Relaxed surfaces of LaPaO4 (I41/amd)

Miller indices refer to the conventional cell with roughly a = 5.5 Å, c = 11.0 Å. A slab's termination, or an adsorbate's site, needn't be the most stable one. Unless it was free, the lattice is the bulk crystal's, which may come from another functional.

A (112) slab (8 La, 32 O and 8 Pa atoms), relaxed in r2SCAN:
48
Lattice="6.7161 0 0 0 7.8644 0 0 0 26.9513" pbc="T T F"
O 5.98 1.113 7.918
O 2.622 2.82 7.918
O 6.288 4.597 7.903
O 2.93 7.199 7.903
Pa 3.874 1.008 8.743
Pa 0.516 2.925 8.743
La 3.888 4.896 8.656
La 0.53 6.901 8.656
O 1.57 1.096 9.478
O 4.928 2.836 9.478
O 1.651 4.861 9.569
O 5.009 6.936 9.569
O 3.875 0.845 11.013
O 0.517 3.087 11.013
O 3.823 5.016 11.093
O 0.465 6.781 11.093
La 1.573 0.984 11.899
La 4.931 2.949 11.899
Pa 1.609 4.927 11.85
Pa 4.967 6.87 11.85
O 6.1 5.046 12.596
O 2.742 6.751 12.596
O 5.996 0.865 12.728
O 2.638 3.067 12.728
O 1.585 4.797 14.224
O 4.943 6.999 14.224
O 1.481 1.113 14.355
O 4.839 2.819 14.355
Pa 5.972 0.994 15.101
Pa 2.614 2.938 15.101
La 6.008 4.916 15.052
La 2.65 6.881 15.052
O 3.758 1.084 15.858
O 0.4 2.849 15.858
O 3.706 4.777 15.939
O 0.348 7.019 15.939
O 5.93 0.929 17.382
O 2.572 3.003 17.382
O 6.011 5.028 17.473
O 2.653 6.769 17.473
Pa 3.707 4.94 18.208
Pa 0.349 6.857 18.208
La 3.693 0.964 18.295
La 0.335 2.968 18.295
O 1.293 0.665 19.048
O 4.651 3.267 19.048
O 1.601 5.045 19.034
O 4.959 6.752 19.034

A (111) slab (12 La, 48 O and 12 Pa atoms), relaxed in r2SCAN:
72
Lattice="7.8644 0 0 -3.9322 11.5774 0 0 0 26.9142" pbc="T T F"
O 3.207 6.084 7.92
O -1.105 5.708 7.995
La 0.996 7.246 8.436
Pa 4.884 7.171 8.596
O -1.26 8.334 8.664
O 0.729 2.98 8.789
O 5.04 2.726 8.905
O 3.106 8.564 8.875
La 2.936 4.07 9.309
Pa -0.986 4.086 9.385
O -0.687 11.454 9.676
O 4.992 5.347 9.843
O 2.785 11.264 9.774
O 0.94 5.457 9.856
La 0.982 0.943 10.162
Pa 4.926 0.968 10.285
O 1.061 8.015 10.595
O 6.806 2.255 10.704
O 4.805 7.945 10.656
O 3.001 2.254 10.819
La -0.982 9.333 10.985
Pa 2.94 9.36 10.971
O -3.062 10.526 11.476
O 1.102 10.56 11.527
O -0.825 4.83 11.611
O 2.825 4.75 11.687
Pa 0.989 6.071 12.102
La 4.91 6.037 12.17
O 2.762 7.357 12.42
O 4.804 1.59 12.473
O 1.082 1.465 12.561
O -0.839 7.372 12.578
Pa 2.935 2.847 13.033
La 6.894 2.847 13.053
O 3.117 9.966 13.313
O -1.141 9.937 13.435
O 1.141 4.09 13.479
O 4.748 4.061 13.601
Pa -2.935 11.18 13.881
La 0.97 11.181 13.861
O 0.839 6.655 14.336
O 6.993 0.86 14.441
O 2.85 0.985 14.353
O 5.103 6.67 14.495
La 2.954 7.99 14.744
Pa -0.989 7.956 14.812
O -2.825 9.277 15.227
O 0.825 9.197 15.303
O -1.102 3.467 15.387
O 3.062 3.501 15.438
La 0.982 4.694 15.93
Pa 4.924 4.667 15.944
O 0.931 0.196 16.095
O 4.991 0.195 16.211
O -1.061 6.012 16.319
O 3.06 6.083 16.258
Pa 6.871 1.481 16.629
La 2.95 1.507 16.752
O 5.08 2.763 17.14
O -0.94 8.57 17.058
O 2.872 8.68 17.071
O 0.687 2.573 17.238
Pa 0.986 9.941 17.529
La -2.936 9.957 17.605
O 4.759 5.463 18.039
O 2.824 11.301 18.009
O -0.729 11.047 18.125
O 1.26 5.693 18.25
Pa 2.98 6.856 18.318
La -0.996 6.781 18.479
O 1.105 8.32 18.919
O 4.658 7.943 18.995
